Relaxed structures: P-3m1 MgAl2C2(10-11) on Fd-3m Si(111)

4 cells of MgAl2C2(10-11) on 7 of Si(111), with [11-2-3] along [1-21]; the film is strained by +3.2% and −0.3% in the plane and −1.2% along its normal. The learned potential PET-MAD placed the film on the substrate, for up to three pairs of terminations. DFT then relaxed up to 6 Å on each side of the interface, with the rest of the substrate held and the rest of the film rigid, and the same atoms of each slab alone.

The interface (56 Al, 56 C, 7 H, 28 Mg and 112 Si atoms), relaxed in r2SCAN+rVV10:
259
Lattice="0 6.6516 0 -13.441 -3.3258 0 0 0 56" pbc="T T F"
H -13.43 -3.32 6.677
H -11.509 0.006 6.677
H -7.669 0.006 6.677
H -3.829 0.006 6.677
H -9.589 3.332 6.677
H -5.749 3.332 6.677
H -1.909 3.332 6.677
Si -13.432 -3.322 8.171
Si -11.512 0.004 8.171
Si -7.672 0.004 8.171
Si -3.832 0.004 8.171
Si -9.592 3.33 8.171
Si -5.752 3.33 8.171
Si -1.911 3.33 8.171
Si -11.513 -2.215 8.927
Si -13.433 1.111 8.927
Si -9.593 1.111 8.927
Si -5.753 1.111 8.927
Si -1.913 1.111 8.927
Si -7.673 4.437 8.927
Si -3.833 4.437 8.927
Si -11.512 -2.214 11.276
Si -13.432 1.112 11.276
Si -9.591 1.112 11.276
Si -5.751 1.112 11.276
Si -1.911 1.112 11.276
Si -7.671 4.438 11.276
Si -3.831 4.438 11.276
Si -13.431 -1.106 12.056
Si -9.591 -1.106 12.056
Si -5.751 -1.106 12.056
Si -11.511 2.22 12.056
Si -7.671 2.22 12.056
Si -3.831 2.22 12.056
Si -1.911 5.546 12.056
Si -9.601 -1.109 14.402
Si -5.76 -1.109 14.402
Si -11.521 2.217 14.402
Si -7.681 2.217 14.402
Si -3.84 2.217 14.402
Si 0 2.217 14.402
Si -1.92 5.543 14.402
Si -11.521 0 15.186
Si -7.681 0 15.186
Si -3.84 0 15.186
Si 0 0 15.186
Si -9.601 3.326 15.186
Si -5.76 3.326 15.186
Si -1.92 3.326 15.186
Si -11.521 0 17.538
Si -7.681 0 17.538
Si -3.84 0 17.538
Si 0 0 17.538
Si -9.601 3.326 17.538
Si -5.76 3.326 17.538
Si -1.92 3.326 17.538
Si -11.521 -2.217 18.322
Si -9.601 1.109 18.322
Si -5.76 1.109 18.322
Si -1.92 1.109 18.322
Si -7.681 4.434 18.322
Si -3.84 4.434 18.322
Si 0 4.434 18.322
Si -11.521 -2.217 20.674
Si -9.601 1.109 20.674
Si -5.76 1.109 20.674
Si -1.92 1.109 20.674
Si -7.681 4.434 20.674
Si -3.84 4.434 20.674
Si 0 4.434 20.674
Si -9.601 -1.109 21.458
Si -5.76 -1.109 21.458
Si -11.521 2.217 21.458
Si -7.681 2.217 21.458
Si -3.84 2.217 21.458
Si 0 2.217 21.458
Si -1.92 5.543 21.458
Si -9.601 -1.109 23.809
Si -5.76 -1.109 23.809
Si -11.521 2.217 23.809
Si -7.681 2.217 23.809
Si -3.84 2.217 23.809
Si 0 2.217 23.809
Si -1.92 5.543 23.809
Si -11.521 0 24.593
Si -7.681 0 24.593
Si -3.84 0 24.593
Si 0 0 24.593
Si -9.601 3.326 24.593
Si -5.76 3.326 24.593
Si -1.92 3.326 24.593
Si -3.878 -0.07 26.949
Si -11.545 0.031 26.947
Si -9.566 3.335 26.9
Si -0.068 6.631 26.927
Si -7.726 0.054 26.956
Si -5.734 3.294 26.971
Si -1.923 3.299 26.977
Si -11.536 -2.25 27.5
Si -2.007 1.073 27.733
Si -7.643 4.483 27.652
Si -5.765 1.058 27.75
Si -9.665 1.176 27.783
Si -3.82 4.369 27.824
Si -0.021 4.446 27.785
Si -11.568 -2.21 29.761
Si -7.767 4.375 29.963
Si -5.877 0.953 30.1
Si -2.051 1.078 30.085
Si -9.738 1.256 30.151
Si -0.024 4.467 30.177
Si -3.828 4.225 30.259
Si -9.712 -1.038 30.538
Si -0.006 2.168 30.559
Si -7.715 2.216 30.788
Si -5.763 -1.31 30.933
Si -1.947 5.556 31.037
Si -11.68 2.48 31.057
Si -4.041 1.921 31.197
Al -7.742 -1.023 32.51
Al -3.92 -0.333 32.471
Al -0.376 0.808 32.51
Al -10.641 -1.859 32.644
C -12.004 3.178 32.904
C -5.557 5.246 32.931
C -1.964 5.901 32.989
Mg -13.157 1.036 33.184
C -4.253 1.545 33.18
Mg -7.053 2.844 33.21
Mg -9.852 1.881 33.325
Mg -2.955 3.554 33.302
C -8.843 4.252 33.377
C -7.903 0.662 33.64
C -11.153 -0.145 33.735
C -1.008 2.373 33.711
Al -5.985 0.351 33.974
Al -2.443 1.095 34.091
Al -12.622 -1.18 34.398
Al -9.309 -0.589 34.367
Al -5.302 4.582 34.904
Al -11.958 2.875 35
Al -1.851 5.369 35.021
Al -8.646 3.719 35.214
C -3.395 4.159 35.623
C -6.702 3.346 35.701
C -0.008 5.009 35.701
C -10.121 2.497 35.765
C -5.705 -0.194 35.945
Mg -7.894 1.129 35.913
Mg -4.611 2.006 35.895
Mg -11.218 0.396 35.998
C -2.384 0.551 36.008
Mg -1.285 2.777 35.951
C -12.451 -1.962 36.138
C -9.09 -1.062 36.257
Al -3.861 -0.642 36.64
Al -10.589 -2.306 36.745
Al -7.168 -1.438 36.697
Al -0.485 0.167 36.691
Al -13.31 1.194 37.648
Al -3.249 3.704 37.644
Al -9.946 2.036 37.687
Al -6.591 2.871 37.659
C -11.422 0.789 38.284
C -8.062 1.621 38.284
C -4.701 2.452 38.284
C -1.341 3.284 38.284
Mg -12.605 -1.402 38.469
Mg -9.245 -0.57 38.469
Mg -5.885 0.261 38.469
Mg -2.524 1.093 38.469
C -10.426 3.89 38.653
C -7.066 4.722 38.653
C -3.705 5.553 38.653
C -0.345 6.385 38.653
Al -11.901 2.663 39.281
Al -8.54 3.494 39.281
Al -5.18 4.326 39.281
Al -1.82 5.157 39.281
Al -11.285 0.329 40.226
Al -7.925 1.161 40.226
Al -4.564 1.992 40.226
Al -1.204 2.824 40.226
C -12.759 -0.898 40.854
C -9.399 -0.066 40.854
C -6.039 0.765 40.854
C -2.679 1.597 40.854
Mg -10.582 -2.257 41.038
Mg -7.222 -1.426 41.038
Mg -3.862 -0.594 41.038
Mg -0.502 0.237 41.038
C -11.764 2.203 41.222
C -8.403 3.034 41.222
C -5.043 3.866 41.222
C -1.683 4.697 41.222
Al -13.238 0.975 41.85
Al -9.878 1.807 41.85
Al -6.518 2.638 41.85
Al -3.157 3.47 41.85
Al -12.623 -1.358 42.795
Al -9.262 -0.526 42.795
Al -5.902 0.305 42.795
Al -2.542 1.137 42.795
C -10.736 -1.754 43.423
C -7.376 -0.922 43.423
C -4.016 -0.091 43.423
C -0.656 0.741 43.423
Mg -11.92 2.707 43.608
Mg -8.56 3.539 43.608
Mg -5.199 4.37 43.608
Mg -1.839 5.201 43.608
C -13.101 0.516 43.792
C -9.741 1.347 43.792
C -6.38 2.179 43.792
C -3.02 3.01 43.792
Al -11.215 0.12 44.42
Al -7.855 0.951 44.42
Al -4.495 1.783 44.42
Al -1.135 2.614 44.42
Al -10.592 -2.219 45.359
Al -7.232 -1.388 45.359
Al -3.872 -0.556 45.359
Al -0.512 0.275 45.359
C -12.065 3.192 45.955
C -8.704 4.024 45.955
C -5.344 4.855 45.955
C -1.984 5.687 45.955
Mg -13.254 1.009 46.153
Mg -9.894 1.84 46.153
Mg -6.534 2.672 46.153
Mg -3.173 3.503 46.153
C -11.061 -0.357 46.374
C -7.701 0.475 46.374
C -4.341 1.306 46.374
C -0.981 2.138 46.374
Al -12.534 -1.59 47.01
Al -9.174 -0.759 47.01
Al -5.813 0.073 47.01
Al -2.453 0.904 47.01
Al -11.913 2.675 47.891
Al -8.553 3.506 47.891
Al -5.193 4.338 47.891
Al -1.832 5.169 47.891
C -13.405 1.512 48.553
C -10.045 2.343 48.553
C -6.685 3.175 48.553
C -3.325 4.006 48.553
Mg -11.221 0.245 48.779
Mg -7.861 1.077 48.779
Mg -4.5 1.908 48.779
Mg -1.14 2.74 48.779
C -12.383 -2.082 48.965
C -9.023 -1.251 48.965
C -5.663 -0.419 48.965
C -2.302 0.412 48.965
Al -10.494 -2.509 49.385
Al -7.134 -1.678 49.385
Al -3.774 -0.846 49.385
Al -0.414 -0.015 49.385

The strained slab of P-3m1 MgAl2C2(10-11) alone (56 Al, 56 C and 28 Mg atoms), relaxed in r2SCAN+rVV10:
140
Lattice="0 6.6516 0 -13.441 -3.3258 0 0 0 30.24" pbc="T T F"
Al -10.709 -2.014 6.764
Al -7.349 -1.182 6.764
Al -3.989 -0.351 6.764
Al -0.628 0.48 6.764
C -12.18 3.381 7.189
C -8.82 4.212 7.189
C -5.46 5.044 7.189
C -2.1 5.876 7.189
Mg -13.303 1.047 7.391
Mg -9.943 1.879 7.391
Mg -6.584 2.71 7.391
Mg -3.224 3.542 7.391
C -11.156 -0.215 7.608
C -7.796 0.617 7.608
C -4.436 1.449 7.608
C -1.075 2.28 7.608
Al -12.647 -1.39 8.256
Al -9.287 -0.558 8.256
Al -5.927 0.274 8.256
Al -2.566 1.105 8.256
Al -12.017 2.884 9.148
Al -8.656 3.715 9.148
Al -5.296 4.547 9.148
Al -1.936 5.378 9.147
C -10.13 2.485 9.781
C -6.77 3.317 9.78
C -3.41 4.148 9.781
C -0.05 4.98 9.781
Mg -11.305 0.286 9.999
Mg -7.945 1.117 9.999
Mg -4.584 1.949 9.999
Mg -1.224 2.78 9.999
C -12.484 -1.907 10.191
C -9.124 -1.075 10.191
C -5.764 -0.244 10.191
C -2.404 0.588 10.191
Al -10.599 -2.308 10.793
Al -7.239 -1.476 10.793
Al -3.879 -0.644 10.793
Al -0.518 0.187 10.793
Al -13.34 1.18 11.737
Al -9.98 2.011 11.737
Al -6.62 2.843 11.736
Al -3.259 3.674 11.737
C -11.449 0.772 12.365
C -8.089 1.604 12.365
C -4.729 2.435 12.365
C -1.369 3.267 12.365
Mg -12.633 -1.419 12.549
Mg -9.273 -0.587 12.549
Mg -5.912 0.244 12.549
Mg -2.552 1.076 12.549
C -10.454 3.873 12.733
C -7.093 4.705 12.733
C -3.733 5.536 12.733
C -0.373 6.367 12.733
Al -11.928 2.646 13.361
Al -8.568 3.477 13.361
Al -5.208 4.308 13.361
Al -1.847 5.14 13.361
Al -11.313 0.312 14.306
Al -7.952 1.144 14.306
Al -4.592 1.975 14.306
Al -1.232 2.807 14.306
C -12.787 -0.915 14.934
C -9.427 -0.084 14.934
C -6.066 0.748 14.934
C -2.706 1.579 14.934
Mg -10.61 -2.275 15.118
Mg -7.25 -1.443 15.118
Mg -3.89 -0.612 15.118
Mg -0.529 0.22 15.118
C -11.791 2.186 15.303
C -8.431 3.017 15.303
C -5.071 3.849 15.303
C -1.71 4.68 15.303
Al -13.266 0.958 15.93
Al -9.905 1.79 15.93
Al -6.545 2.621 15.93
Al -3.185 3.453 15.93
Al -12.65 -1.375 16.875
Al -9.29 -0.543 16.875
Al -5.93 0.288 16.875
Al -2.57 1.119 16.875
C -10.764 -1.771 17.503
C -7.404 -0.939 17.503
C -4.044 -0.108 17.503
C -0.683 0.723 17.503
Mg -11.948 2.69 17.688
Mg -8.587 3.521 17.688
Mg -5.227 4.353 17.688
Mg -1.867 5.184 17.688
C -13.129 0.499 17.872
C -9.768 1.33 17.872
C -6.408 2.162 17.872
C -3.048 2.993 17.872
Al -11.243 0.102 18.5
Al -7.883 0.934 18.5
Al -4.523 1.765 18.5
Al -1.162 2.597 18.5
Al -10.62 -2.236 19.439
Al -7.26 -1.405 19.439
Al -3.9 -0.573 19.439
Al -0.539 0.258 19.439
C -12.092 3.175 20.035
C -8.732 4.006 20.035
C -5.372 4.838 20.035
C -2.011 5.669 20.035
Mg -13.282 0.992 20.233
Mg -9.921 1.823 20.233
Mg -6.561 2.655 20.233
Mg -3.201 3.486 20.233
C -11.089 -0.374 20.454
C -7.729 0.458 20.454
C -4.369 1.289 20.454
C -1.008 2.12 20.454
Al -12.562 -1.607 21.09
Al -9.201 -0.776 21.09
Al -5.841 0.056 21.09
Al -2.481 0.887 21.09
Al -11.941 2.658 21.971
Al -8.581 3.489 21.971
Al -5.22 4.321 21.971
Al -1.86 5.152 21.971
C -13.433 1.494 22.633
C -10.073 2.326 22.633
C -6.713 3.157 22.633
C -3.352 3.989 22.633
Mg -11.249 0.228 22.859
Mg -7.889 1.06 22.859
Mg -4.528 1.891 22.859
Mg -1.168 2.723 22.859
C -12.411 -2.099 23.045
C -9.051 -1.268 23.045
C -5.69 -0.437 23.045
C -2.33 0.395 23.045
Al -10.522 -2.526 23.465
Al -7.162 -1.695 23.465
Al -3.802 -0.864 23.465
Al -0.441 -0.032 23.465
